Relaxed structures from a DFT study of H on Se's site in free-standing monolayer 1T-HfSe2

They can include metastable forms and reference structures, such as a clean host or a free molecule. Learned potentials proposed many of the starting structures, and made any amorphous part.

A slab (HHf36Se71, charge +2, net moment 1 μB), relaxed in r2SCAN+rVV10:
108
Lattice="22.5286 0 0 -11.2643 19.5103 0 0 0 19" pbc="T T F"
Se 1.913 1.063 7.821
Se 20.616 1.065 7.821
Se 0 4.374 7.823
Se 3.785 4.353 7.912
Se 18.742 4.354 7.913
Se 11.265 17.31 7.914
Se 5.66 1.094 7.974
Se 9.393 1.091 8.031
Se 13.135 1.092 8.031
Se 16.869 1.096 7.974
Se 7.511 4.341 8.027
Se 11.265 4.342 8.047
Se 15.019 4.34 8.028
Se -1.9 7.605 7.974
Se 1.9 7.606 7.973
Se 5.636 7.586 8.027
Se 16.892 7.586 8.028
Se -3.765 10.841 8.031
Se 0 10.847 8.013
Se 3.766 10.842 8.03
Se 7.515 10.837 8.048
Se 15.013 10.837 8.048
Se -5.636 14.081 8.032
Se -1.879 14.091 8.032
Se 1.879 14.091 8.032
Se 5.636 14.082 8.031
Se 9.391 14.088 8.029
Se 13.138 14.088 8.029
Se -7.505 17.315 7.975
Se -3.749 17.339 8.015
Se 0 17.344 8.032
Se 3.749 17.339 8.014
Se 7.506 17.314 7.974
Se 9.39 7.59 8.058
Se 13.139 7.589 8.058
Se 11.265 10.837 8.059
Hf 1.904 3.267 9.293
Hf 20.622 3.267 9.295
Hf 11.266 19.488 9.3
Hf 3.751 0.003 9.471
Hf 18.778 0.004 9.467
Hf 0.002 6.501 9.469
Hf 11.265 -0.002 9.592
Hf 5.639 3.238 9.558
Hf 16.887 3.243 9.561
Hf 9.389 3.251 9.596
Hf 13.139 3.251 9.6
Hf -3.747 6.516 9.56
Hf 3.751 6.517 9.561
Hf 7.506 6.501 9.602
Hf 11.264 6.504 9.621
Hf 15.022 6.503 9.603
Hf -5.633 9.758 9.598
Hf -1.872 9.757 9.564
Hf 1.872 9.758 9.564
Hf 5.634 9.758 9.597
Hf 9.388 9.755 9.621
Hf 13.141 9.756 9.622
Hf -7.508 13.007 9.6
Hf -3.753 13.008 9.593
Hf 0 13.009 9.588
Hf 3.754 13.009 9.593
Hf 7.509 13.008 9.6
Hf 11.263 13.012 9.603
Hf -9.375 16.26 9.557
Hf -5.629 16.263 9.566
Hf -1.876 16.258 9.589
Hf 1.876 16.258 9.589
Hf 5.629 16.264 9.565
Hf 9.376 16.261 9.56
Hf -3.755 19.504 9.567
Hf 3.757 19.504 9.565
H 0 2.158 9.979
Se 3.621 2.186 11.007
Se 18.909 2.185 11.006
Se -1.824 5.294 11.005
Se 1.824 5.294 11.006
Se -9.468 18.537 11.008
Se 9.468 18.536 11.007
Se 7.472 2.165 11.133
Se 15.056 2.165 11.134
Se 5.596 5.398 11.12
Se 16.933 5.399 11.122
Se -3.732 8.641 11.133
Se 0 8.618 11.09
Se 3.733 8.641 11.132
Se -1.875 11.908 11.14
Se 1.875 11.908 11.14
Se -7.526 15.21 11.133
Se -3.766 15.184 11.141
Se 0 15.175 11.148
Se 3.767 15.184 11.141
Se 7.526 15.21 11.133
Se 11.265 15.218 11.122
Se -1.89 18.432 11.141
Se 1.891 18.432 11.141
Se -5.679 18.454 11.092
Se 5.679 18.454 11.091
Se 11.264 2.167 11.156
Se 9.375 5.412 11.164
Se 13.153 5.413 11.165
Se 7.497 8.665 11.164
Se 11.264 8.671 11.179
Se 15.031 8.665 11.165
Se -5.631 11.923 11.157
Se 5.631 11.923 11.156
Se 9.386 11.937 11.165
Se 13.142 11.937 11.165

A slab (HHf36Se71, charge +1), relaxed in r2SCAN+rVV10:
108
Lattice="22.5286 0 0 -11.2643 19.5103 0 0 0 19" pbc="T T F"
Se 1.911 1.06 7.807
Se 20.614 1.06 7.81
Se -0.002 4.376 7.804
Se 3.789 4.355 7.901
Se 18.736 4.355 7.908
Se 11.262 17.301 7.916
Se 5.66 1.097 7.968
Se 9.395 1.096 8.033
Se 13.135 1.096 8.038
Se 16.868 1.097 7.976
Se 7.513 4.345 8.032
Se 15.016 4.345 8.039
Se -1.907 7.605 7.967
Se 1.903 7.606 7.965
Se 5.642 7.586 8.032
Se 16.885 7.585 8.037
Se -3.772 10.84 8.034
Se -0.001 10.847 8.009
Se 3.77 10.841 8.033
Se -5.642 14.078 8.037
Se -1.881 14.09 8.032
Se 1.88 14.091 8.034
Se 5.641 14.08 8.041
Se 9.394 14.085 8.046
Se 13.133 14.084 8.044
Se -7.51 17.308 7.974
Se -3.75 17.338 8.012
Se 0.001 17.345 8.034
Se 3.75 17.339 8.019
Se 7.508 17.309 7.98
Se 11.265 4.346 8.059
Se 9.392 7.591 8.075
Se 13.138 7.59 8.077
Se 7.519 10.837 8.062
Se 11.264 10.837 8.08
Se 15.008 10.835 8.062
Hf 1.904 3.268 9.273
Hf 20.623 3.267 9.278
Hf 11.264 19.481 9.284
Hf 3.752 0.002 9.458
Hf 18.775 0.002 9.464
Hf 0 6.5 9.452
Hf 5.641 3.239 9.554
Hf 16.886 3.241 9.563
Hf 9.389 3.252 9.603
Hf 13.138 3.251 9.609
Hf -3.748 6.517 9.559
Hf 3.749 6.518 9.553
Hf 7.506 6.502 9.614
Hf 11.264 6.506 9.637
Hf 15.022 6.503 9.62
Hf -5.634 9.758 9.606
Hf -1.872 9.758 9.558
Hf 1.87 9.758 9.556
Hf 5.633 9.759 9.604
Hf 9.388 9.754 9.639
Hf 13.139 9.755 9.64
Hf -7.509 13.005 9.611
Hf -3.753 13.008 9.591
Hf -0.001 13.009 9.586
Hf 3.752 13.008 9.594
Hf 7.508 13.005 9.613
Hf 11.263 13.011 9.626
Hf -9.373 16.258 9.566
Hf -5.628 16.263 9.563
Hf -1.876 16.257 9.587
Hf 1.875 16.258 9.59
Hf 5.626 16.262 9.57
Hf 9.372 16.259 9.57
Hf -3.755 19.503 9.559
Hf 0 19.507 9.592
Hf 3.755 19.503 9.567
H 0 2.167 9.964
Se 3.611 2.184 10.991
Se 18.919 2.185 10.998
Se -1.817 5.289 10.992
Se 1.818 5.288 10.989
Se -9.47 18.546 10.999
Se 9.472 18.546 11.002
Se 7.464 2.162 11.129
Se 15.061 2.162 11.137
Se 5.587 5.394 11.117
Se 16.94 5.396 11.125
Se -3.726 8.637 11.132
Se 0 8.611 11.078
Se 3.725 8.635 11.128
Se -1.875 11.906 11.136
Se 1.873 11.905 11.136
Se -7.524 15.216 11.137
Se -3.767 15.185 11.138
Se -0.002 15.174 11.145
Se 3.765 15.184 11.142
Se 7.524 15.215 11.142
Se 11.265 15.224 11.133
Se -1.895 18.432 11.137
Se 1.89 18.432 11.141
Se -5.683 18.457 11.083
Se 5.682 18.457 11.09
Se 11.262 2.164 11.16
Se 9.372 5.408 11.173
Se 13.153 5.409 11.177
Se 7.491 8.664 11.174
Se 11.263 8.67 11.197
Se 15.036 8.666 11.177
Se -5.627 11.925 11.161
Se 5.626 11.922 11.162
Se 9.382 11.938 11.181
Se 13.146 11.938 11.181

A slab (HHf36Se71, net moment 1 μB), relaxed in r2SCAN+rVV10:
108
Lattice="22.5286 0 0 -11.2643 19.5103 0 0 0 19" pbc="T T F"
Se 1.91 1.056 7.81
Se 20.607 1.055 7.82
Se -0.005 4.376 7.806
Se 18.74 4.349 7.901
Se 3.782 4.352 7.885
Se 11.259 17.305 7.914
Se 5.657 1.092 7.959
Se 9.396 1.092 8.025
Se 13.138 1.093 8.037
Se 16.869 1.093 7.983
Se 7.512 4.345 8.019
Se 11.268 4.344 8.043
Se 15.018 4.343 8.037
Se -1.907 7.604 7.962
Se 1.899 7.606 7.956
Se 5.641 7.588 8.021
Se 16.885 7.584 8.033
Se -3.772 10.84 8.029
Se -0.002 10.847 8
Se 3.769 10.845 8.029
Se -5.643 14.078 8.034
Se -1.882 14.089 8.029
Se 1.882 14.091 8.035
Se 5.641 14.083 8.047
Se 13.13 14.086 8.045
Se -7.513 17.308 7.973
Se -3.752 17.336 8.003
Se 0.002 17.343 8.033
Se 3.753 17.339 8.022
Se 7.506 17.311 7.991
Se 9.392 7.593 8.064
Se 13.14 7.591 8.069
Se 7.519 10.841 8.053
Se 11.264 10.841 8.076
Se 15.008 10.837 8.052
Se 9.393 14.088 8.051
Hf 1.903 3.266 9.273
Hf 20.624 3.263 9.286
Hf 11.262 19.485 9.296
Hf 3.75 0.003 9.459
Hf 18.777 0.003 9.48
Hf 5.637 3.239 9.54
Hf 0 6.497 9.451
Hf 3.747 6.514 9.54
Hf 16.89 3.241 9.563
Hf 9.388 3.252 9.59
Hf 13.139 3.252 9.604
Hf -3.748 6.512 9.554
Hf 7.504 6.501 9.598
Hf 11.263 6.506 9.625
Hf 15.023 6.502 9.612
Hf -5.634 9.756 9.6
Hf -1.874 9.753 9.554
Hf 1.871 9.755 9.551
Hf 5.633 9.757 9.596
Hf 9.388 9.754 9.631
Hf 13.139 9.755 9.633
Hf -7.511 13.006 9.608
Hf -3.755 13.007 9.589
Hf -0.001 13.006 9.583
Hf 3.752 13.007 9.596
Hf 7.508 13.006 9.617
Hf 11.263 13.013 9.626
Hf -9.377 16.262 9.568
Hf -5.633 16.262 9.561
Hf -1.879 16.257 9.583
Hf 1.876 16.258 9.593
Hf 5.63 16.263 9.582
Hf 9.375 16.262 9.577
Hf -3.758 19.505 9.552
Hf 0 19.508 9.589
Hf 3.757 19.506 9.575
H -0.003 2.165 9.965
Se 3.616 2.186 10.988
Se 18.916 2.187 11.007
Se -1.817 5.293 10.993
Se 1.82 5.292 10.985
Se -9.467 18.546 11.004
Se 9.471 18.546 11.015
Se 7.463 2.164 11.125
Se 15.059 2.166 11.146
Se 5.589 5.395 11.104
Se 16.937 5.399 11.123
Se -3.727 8.636 11.134
Se 0 8.611 11.074
Se 3.726 8.632 11.126
Se -1.876 11.905 11.131
Se 1.871 11.902 11.133
Se -7.524 15.215 11.144
Se -3.768 15.184 11.134
Se -0.005 15.172 11.148
Se 3.761 15.181 11.148
Se 11.267 15.221 11.138
Se -1.896 18.433 11.131
Se 1.886 18.432 11.143
Se -5.682 18.458 11.079
Se 5.68 18.457 11.102
Se 11.259 2.164 11.152
Se 9.37 5.407 11.159
Se 13.151 5.41 11.169
Se 7.49 8.66 11.164
Se 11.262 8.668 11.194
Se 15.035 8.665 11.171
Se -5.626 11.924 11.157
Se 5.623 11.918 11.161
Se 9.383 11.934 11.181
Se 13.146 11.936 11.178
Se 7.525 15.213 11.158

A slab (HHf36Se71, charge +1), relaxed in HSE06:
108
Lattice="22.623 0 0 -11.3115 19.5921 0 0 0 19" pbc="T T F"
Se 1.923 1.067 7.804
Se 20.7 1.067 7.805
Se 0 4.395 7.806
Se 3.807 4.375 7.905
Se 18.816 4.375 7.904
Se 11.311 17.376 7.905
Se 5.684 1.104 7.97
Se 9.433 1.102 8.032
Se 13.189 1.102 8.032
Se 16.938 1.104 7.969
Se 7.543 4.363 8.036
Se 15.079 4.364 8.036
Se -1.913 7.635 7.971
Se 1.913 7.635 7.971
Se 5.665 7.615 8.036
Se 16.958 7.616 8.037
Se -3.785 10.883 8.033
Se 0 10.89 8.01
Se 3.785 10.883 8.032
Se -5.664 14.137 8.033
Se -1.888 14.148 8.029
Se 1.888 14.148 8.028
Se 5.664 14.137 8.032
Se 9.434 14.144 8.035
Se 13.189 14.144 8.035
Se -7.54 17.384 7.97
Se -3.765 17.412 8.01
Se 0 17.418 8.028
Se 3.765 17.412 8.009
Se 7.54 17.384 7.969
Se 11.311 4.365 8.058
Se 9.43 7.621 8.075
Se 13.193 7.621 8.075
Se 7.55 10.879 8.058
Se 11.311 10.881 8.074
Se 15.073 10.879 8.058
Hf 1.916 3.283 9.274
Hf 20.705 3.283 9.274
Hf 11.312 19.562 9.278
Hf 3.769 0.002 9.459
Hf 18.855 0.002 9.458
Hf 0.001 6.528 9.459
Hf 5.665 3.252 9.56
Hf 9.429 3.265 9.605
Hf 13.192 3.265 9.606
Hf 16.955 3.254 9.559
Hf -3.765 6.545 9.56
Hf 3.766 6.545 9.561
Hf 7.539 6.529 9.619
Hf 11.312 6.533 9.636
Hf 15.085 6.53 9.619
Hf -5.658 9.799 9.605
Hf -1.879 9.799 9.561
Hf 1.879 9.799 9.561
Hf 5.658 9.799 9.605
Hf 9.428 9.795 9.636
Hf 13.194 9.796 9.636
Hf -7.54 13.06 9.605
Hf -3.769 13.063 9.589
Hf 0 13.063 9.584
Hf 3.768 13.063 9.588
Hf 7.54 13.06 9.604
Hf 11.311 13.066 9.618
Hf -9.412 16.326 9.558
Hf -5.65 16.331 9.561
Hf -1.884 16.325 9.584
Hf 1.883 16.325 9.583
Hf 5.65 16.331 9.56
Hf 9.411 16.327 9.558
Hf -3.77 19.584 9.561
Hf 0 19.589 9.588
Hf 3.771 19.585 9.56
H 0 2.169 9.955
Se 3.625 2.193 10.995
Se 18.997 2.193 10.994
Se -1.826 5.307 10.994
Se 1.826 5.307 10.995
Se -9.512 18.623 10.996
Se 9.512 18.623 10.995
Se 7.498 2.169 11.134
Se 15.125 2.169 11.133
Se 5.612 5.417 11.125
Se 17.01 5.417 11.125
Se 0 8.648 11.084
Se -3.743 8.674 11.134
Se 3.743 8.674 11.134
Se -1.882 11.957 11.136
Se 1.882 11.957 11.136
Se -3.782 15.249 11.136
Se 0 15.238 11.142
Se 3.782 15.249 11.135
Se -7.557 15.28 11.133
Se 7.556 15.28 11.133
Se 11.311 15.29 11.124
Se -5.707 18.533 11.084
Se -1.9 18.508 11.136
Se 1.9 18.508 11.136
Se 5.706 18.533 11.083
Se 11.311 2.171 11.159
Se 9.413 5.43 11.176
Se 13.209 5.43 11.176
Se 7.525 8.703 11.176
Se 11.311 8.708 11.196
Se 15.098 8.703 11.176
Se -5.652 11.976 11.16
Se 5.651 11.976 11.159
Se 9.422 11.991 11.176
Se 13.2 11.99 11.176

A slab (HHf36Se71, net moment 1 μB), relaxed in HSE06:
108
Lattice="22.623 0 0 -11.3115 19.5921 0 0 0 19" pbc="T T F"
Se 1.926 1.065 7.812
Se 20.696 1.066 7.811
Se 0 4.399 7.816
Se 3.801 4.372 7.898
Se 18.822 4.372 7.896
Se 11.311 17.382 7.898
Se 5.684 1.101 7.973
Se 9.432 1.099 8.033
Se 13.189 1.099 8.03
Se 16.939 1.101 7.968
Se 7.541 4.363 8.033
Se 11.311 4.362 8.045
Se 15.08 4.363 8.03
Se -1.91 7.636 7.973
Se 1.91 7.637 7.973
Se 5.663 7.615 8.033
Se 16.96 7.615 8.032
Se -3.783 10.885 8.034
Se 0 10.89 8.012
Se 3.783 10.884 8.034
Se 7.547 10.882 8.046
Se 15.075 10.881 8.045
Se -5.661 14.139 8.033
Se -1.888 14.148 8.034
Se 1.887 14.148 8.033
Se 5.662 14.139 8.032
Se 9.433 14.147 8.032
Se 13.189 14.146 8.032
Se -7.538 17.386 7.972
Se -3.766 17.413 8.011
Se -0.001 17.417 8.032
Se 3.766 17.412 8.007
Se 7.539 17.385 7.971
Se 9.427 7.62 8.065
Se 13.194 7.62 8.063
Se 11.311 10.884 8.064
Hf 1.914 3.281 9.286
Hf 20.708 3.28 9.286
Hf 11.311 19.566 9.287
Hf 3.766 0.003 9.467
Hf 18.857 0.004 9.463
Hf 0.001 6.525 9.467
Hf 11.312 -0.001 9.589
Hf 5.661 3.254 9.558
Hf 9.427 3.266 9.6
Hf 13.195 3.266 9.599
Hf 16.96 3.255 9.553
Hf -3.764 6.54 9.558
Hf 3.765 6.54 9.559
Hf 7.537 6.528 9.611
Hf 11.311 6.533 9.624
Hf 15.086 6.528 9.608
Hf -5.657 9.797 9.6
Hf -1.881 9.795 9.566
Hf 1.881 9.795 9.566
Hf 5.658 9.797 9.601
Hf 9.428 9.795 9.624
Hf 13.194 9.796 9.623
Hf -7.542 13.061 9.6
Hf -3.77 13.062 9.592
Hf 0 13.061 9.589
Hf 3.77 13.062 9.591
Hf 7.541 13.061 9.601
Hf 11.311 13.068 9.609
Hf -9.417 16.33 9.556
Hf -5.656 16.332 9.565
Hf -1.886 16.327 9.588
Hf 1.886 16.327 9.586
Hf 5.655 16.331 9.563
Hf 9.415 16.331 9.558
Hf -3.773 19.589 9.566
Hf 3.774 19.589 9.561
H -0.001 2.168 9.96
Se 3.629 2.192 11.002
Se 18.992 2.192 10.999
Se -1.828 5.311 11
Se 1.828 5.311 11.001
Se -9.511 18.621 11
Se 9.509 18.622 11
Se 7.498 2.173 11.141
Se 15.125 2.173 11.137
Se 5.616 5.419 11.124
Se 17.006 5.418 11.121
Se 0 8.648 11.09
Se -3.746 8.671 11.14
Se 3.746 8.672 11.141
Se -1.884 11.957 11.14
Se 1.884 11.957 11.139
Se -3.783 15.248 11.139
Se 0 15.239 11.149
Se 3.783 15.248 11.137
Se -7.56 15.279 11.139
Se 7.559 15.279 11.139
Se 11.312 15.286 11.122
Se -5.706 18.533 11.089
Se -1.899 18.51 11.139
Se 1.9 18.51 11.136
Se 5.705 18.534 11.085
Se 11.312 2.173 11.154
Se 9.414 5.432 11.168
Se 13.208 5.432 11.166
Se 7.527 8.702 11.168
Se 11.311 8.708 11.189
Se 15.096 8.702 11.167
Se -5.653 11.975 11.155
Se 5.652 11.975 11.155
Se 9.424 11.989 11.167
Se 13.199 11.988 11.167

A slab (HHf36Se71, charge -1), relaxed in r2SCAN+rVV10:
108
Lattice="22.5286 0 0 -11.2643 19.5103 0 0 0 19" pbc="T T F"
Se 1.914 1.056 7.82
Se 20.606 1.057 7.828
Se -0.005 4.38 7.821
Se 3.774 4.346 7.884
Se 18.748 4.346 7.901
Se 11.261 17.313 7.9
Se 5.657 1.089 7.964
Se 9.395 1.087 8.027
Se 13.137 1.089 8.037
Se 16.869 1.091 7.983
Se 7.509 4.34 8.014
Se 11.267 4.338 8.028
Se 15.021 4.341 8.033
Se -1.903 7.604 7.973
Se 1.894 7.605 7.965
Se 5.636 7.584 8.015
Se 9.389 7.588 8.046
Se 16.889 7.582 8.032
Se -3.767 10.839 8.033
Se -0.003 10.845 8.005
Se 3.762 10.843 8.028
Se 7.514 10.839 8.029
Se 15.014 10.836 8.035
Se -5.638 14.079 8.033
Se -1.881 14.088 8.037
Se 1.878 14.091 8.04
Se 5.635 14.084 8.037
Se 9.392 14.089 8.033
Se 13.133 14.086 8.031
Se -7.508 17.311 7.972
Se -3.751 17.335 8.005
Se 0.001 17.342 8.039
Se 3.75 17.339 8.018
Se 7.502 17.314 7.983
Se 13.144 7.587 8.054
Se 11.265 10.84 8.054
Hf 1.898 3.263 9.296
Hf 20.628 3.263 9.306
Hf 11.263 19.484 9.305
Hf 3.747 0.002 9.466
Hf 18.779 0.003 9.482
Hf 5.632 3.239 9.541
Hf -0.001 6.495 9.467
Hf 3.745 6.509 9.542
Hf 11.263 -0.001 9.592
Hf 16.894 3.241 9.563
Hf 9.386 3.252 9.586
Hf 13.14 3.251 9.597
Hf -3.747 6.509 9.559
Hf 7.502 6.498 9.587
Hf 11.263 6.504 9.607
Hf 15.023 6.499 9.605
Hf -1.875 9.751 9.566
Hf 1.873 9.751 9.56
Hf 5.632 9.754 9.586
Hf 9.387 9.752 9.608
Hf 13.138 9.753 9.614
Hf 16.894 9.753 9.598
Hf -3.756 13.005 9.592
Hf -0.001 13.004 9.591
Hf 3.754 13.006 9.593
Hf 7.509 13.005 9.598
Hf 11.263 13.012 9.605
Hf 15.017 13.005 9.598
Hf -9.378 16.262 9.558
Hf -5.634 16.262 9.565
Hf -1.88 16.258 9.591
Hf 1.878 16.259 9.598
Hf 5.633 16.262 9.577
Hf 9.376 16.262 9.563
Hf -3.76 19.508 9.559
Hf 3.758 19.508 9.577
H 0 2.166 9.971
Se 3.62 2.182 10.999
Se 18.91 2.182 11.015
Se -1.819 5.295 11.008
Se 1.823 5.295 11
Se -9.465 18.538 11.007
Se 9.468 18.537 11.014
Se 7.464 2.168 11.133
Se 11.259 2.166 11.149
Se 5.595 5.397 11.104
Se 9.371 5.411 11.149
Se 16.932 5.399 11.124
Se -3.733 8.634 11.146
Se 0.001 8.612 11.087
Se 3.732 8.631 11.134
Se 7.495 8.661 11.149
Se -1.878 11.905 11.14
Se 1.876 11.903 11.138
Se 5.628 11.918 11.149
Se -7.53 15.212 11.146
Se -3.77 15.182 11.14
Se 3.765 15.178 11.147
Se 11.265 15.215 11.124
Se -1.895 18.434 11.138
Se 1.886 18.433 11.146
Se -5.683 18.456 11.086
Se 5.681 18.454 11.102
Se 15.058 2.168 11.152
Se 13.148 5.412 11.159
Se 11.261 8.668 11.18
Se 15.029 8.665 11.162
Se -5.631 11.923 11.153
Se 9.384 11.932 11.159
Se 13.141 11.934 11.162
Se -0.004 15.172 11.159
Se 7.529 15.208 11.152

A slab (HHf36Se71, charge -2, net moment 1 μB), relaxed in r2SCAN+rVV10:
108
Lattice="22.5286 0 0 -11.2643 19.5103 0 0 0 19" pbc="T T F"
Se 1.918 1.06 7.816
Se 20.613 1.06 7.816
Se 0.001 4.381 7.816
Se 3.776 4.347 7.896
Se 18.751 4.35 7.887
Se 11.266 17.315 7.886
Se 5.657 1.093 7.968
Se 9.391 1.091 8.02
Se 13.133 1.092 8.022
Se 16.87 1.093 7.957
Se 7.507 4.342 8.021
Se 11.263 4.341 8.03
Se 15.017 4.344 8.017
Se -1.9 7.602 7.965
Se 1.899 7.601 7.969
Se 5.637 7.58 8.023
Se 16.889 7.582 8.026
Se -3.768 10.838 8.022
Se -0.001 10.842 8.001
Se 3.765 10.837 8.021
Se 7.514 10.834 8.032
Se 15.013 10.835 8.034
Se -5.639 14.078 8.023
Se -1.882 14.087 8.027
Se 1.878 14.086 8.021
Se 5.637 14.077 8.023
Se 9.394 14.084 8.018
Se 13.134 14.085 8.026
Se -7.507 17.314 7.963
Se -3.752 17.338 8
Se -0.003 17.343 8.019
Se 3.749 17.338 7.994
Se 7.506 17.313 7.956
Se 9.386 7.586 8.056
Se 13.139 7.586 8.051
Se 11.263 10.836 8.05
Hf 1.895 3.26 9.302
Hf 20.626 3.261 9.295
Hf 11.262 19.482 9.296
Hf 3.748 0.001 9.468
Hf 18.778 0.001 9.462
Hf 16.893 3.24 9.546
Hf -0.001 6.495 9.469
Hf 9.377 16.261 9.546
Hf 5.631 3.238 9.552
Hf 9.385 3.249 9.591
Hf 13.14 3.25 9.59
Hf -3.748 6.506 9.551
Hf 3.745 6.506 9.554
Hf 7.501 6.497 9.6
Hf 11.262 6.503 9.614
Hf 15.023 6.498 9.598
Hf -1.877 9.75 9.559
Hf 1.873 9.75 9.559
Hf 5.631 9.753 9.593
Hf 9.386 9.752 9.614
Hf 13.138 9.753 9.615
Hf 16.894 9.752 9.594
Hf -3.758 13.004 9.586
Hf -0.002 13.003 9.58
Hf 3.753 13.006 9.583
Hf 7.509 13.005 9.591
Hf 11.262 13.013 9.598
Hf 15.016 13.005 9.594
Hf -9.381 16.262 9.55
Hf -5.637 16.26 9.559
Hf -1.881 16.256 9.58
Hf 1.877 16.257 9.577
Hf 5.633 16.26 9.552
Hf -3.76 19.506 9.558
Hf -0.001 19.507 9.582
Hf 3.758 19.508 9.551
H 0.002 2.166 9.966
Se 3.617 2.176 11.009
Se 18.909 2.177 11.002
Se -1.825 5.29 11.001
Se 1.817 5.292 11.009
Se -9.471 18.534 11.002
Se 9.463 18.536 11.002
Se 7.465 2.161 11.139
Se 11.263 2.159 11.149
Se 15.059 2.161 11.134
Se 5.592 5.394 11.118
Se 16.931 5.393 11.118
Se -3.735 8.632 11.139
Se -0.002 8.613 11.09
Se 3.728 8.634 11.14
Se -5.632 11.922 11.148
Se -1.878 11.905 11.136
Se 1.873 11.906 11.131
Se 5.626 11.924 11.15
Se -7.533 15.209 11.139
Se -3.769 15.18 11.137
Se -0.002 15.172 11.143
Se 3.766 15.182 11.133
Se 7.525 15.211 11.135
Se 11.26 15.216 11.12
Se -1.893 18.429 11.13
Se 1.891 18.43 11.132
Se -5.682 18.451 11.089
Se 5.677 18.451 11.078
Se 9.373 5.407 11.162
Se 13.15 5.406 11.156
Se 7.494 8.663 11.164
Se 11.261 8.668 11.184
Se 15.029 8.662 11.164
Se 9.382 11.936 11.157
Se 13.14 11.935 11.163

A slab (HHf36Se71, charge +1), relaxed in rev-vdW-DF2:
108
Lattice="22.4991 0 0 -11.2495 19.4848 0 0 0 19" pbc="T T F"
Se 1.914 1.057 7.782
Se 20.583 1.056 7.783
Se -0.001 4.375 7.778
Se 3.79 4.352 7.889
Se 18.709 4.352 7.888
Se -1.907 7.595 7.948
Se 1.906 7.595 7.948
Se 11.249 17.273 7.896
Se 5.655 1.099 7.951
Se 9.383 1.097 8.017
Se 13.118 1.097 8.018
Se 16.844 1.099 7.953
Se 7.504 4.341 8.022
Se 11.25 4.342 8.045
Se 14.997 4.341 8.023
Se 5.637 7.575 8.022
Se 16.862 7.575 8.022
Se -3.768 10.824 8.015
Se 0 10.832 7.989
Se 3.768 10.825 8.017
Se 7.511 10.82 8.048
Se 14.988 10.82 8.047
Se -5.636 14.058 8.018
Se -1.878 14.071 8.011
Se 1.878 14.071 8.012
Se 5.635 14.059 8.021
Se 9.383 14.065 8.029
Se 13.115 14.065 8.028
Se -7.501 17.283 7.954
Se -3.745 17.316 7.992
Se 0.001 17.322 8.012
Se 3.746 17.316 7.995
Se 7.5 17.283 7.957
Se 9.379 7.581 8.065
Se 13.12 7.581 8.065
Se 11.25 10.821 8.068
Hf 1.902 3.263 9.269
Hf 20.595 3.264 9.269
Hf 11.249 19.454 9.275
Hf 0.001 6.489 9.447
Hf 3.745 0.003 9.452
Hf 18.753 0.003 9.455
Hf 5.634 3.233 9.563
Hf 9.378 3.247 9.608
Hf 13.12 3.247 9.609
Hf 16.863 3.235 9.564
Hf -3.743 6.511 9.561
Hf 3.745 6.51 9.562
Hf 7.496 6.492 9.625
Hf 11.25 6.498 9.644
Hf 15.003 6.493 9.625
Hf -5.626 9.746 9.608
Hf -1.867 9.745 9.556
Hf 1.867 9.744 9.557
Hf 5.627 9.746 9.61
Hf 9.377 9.741 9.646
Hf 13.121 9.741 9.645
Hf -7.498 12.987 9.612
Hf -3.747 12.992 9.588
Hf 0 12.992 9.584
Hf 3.747 12.991 9.59
Hf 7.498 12.987 9.614
Hf 11.249 12.995 9.631
Hf -9.358 16.236 9.569
Hf -5.619 16.243 9.561
Hf -1.873 16.236 9.584
Hf 1.873 16.236 9.586
Hf 5.618 16.242 9.565
Hf 9.358 16.237 9.571
Hf -3.751 19.477 9.559
Hf 0 19.481 9.589
Hf 3.751 19.476 9.562
H 0 2.164 9.951
Se 3.6 2.18 11.009
Se 18.899 2.181 11.011
Se -1.813 5.277 11.007
Se 1.812 5.276 11.007
Se -9.461 18.526 11.014
Se 9.461 18.525 11.015
Se 5.58 5.387 11.145
Se 16.919 5.387 11.144
Se 0 8.598 11.094
Se -5.677 18.433 11.098
Se 5.677 18.434 11.102
Se 7.455 2.156 11.152
Se 11.25 2.158 11.179
Se 15.044 2.156 11.154
Se 9.362 5.399 11.198
Se 13.137 5.399 11.199
Se -3.719 8.626 11.151
Se 3.719 8.626 11.151
Se 7.482 8.655 11.199
Se 11.25 8.659 11.222
Se 15.018 8.655 11.199
Se -5.618 11.91 11.18
Se -1.871 11.89 11.151
Se 1.87 11.89 11.152
Se 5.618 11.909 11.181
Se 9.369 11.924 11.203
Se 13.13 11.924 11.202
Se -7.512 15.198 11.156
Se -3.761 15.165 11.153
Se -0.001 15.154 11.16
Se 3.761 15.165 11.155
Se 7.513 15.198 11.159
Se 11.25 15.205 11.152
Se -1.891 18.407 11.152
Se 1.89 18.407 11.154
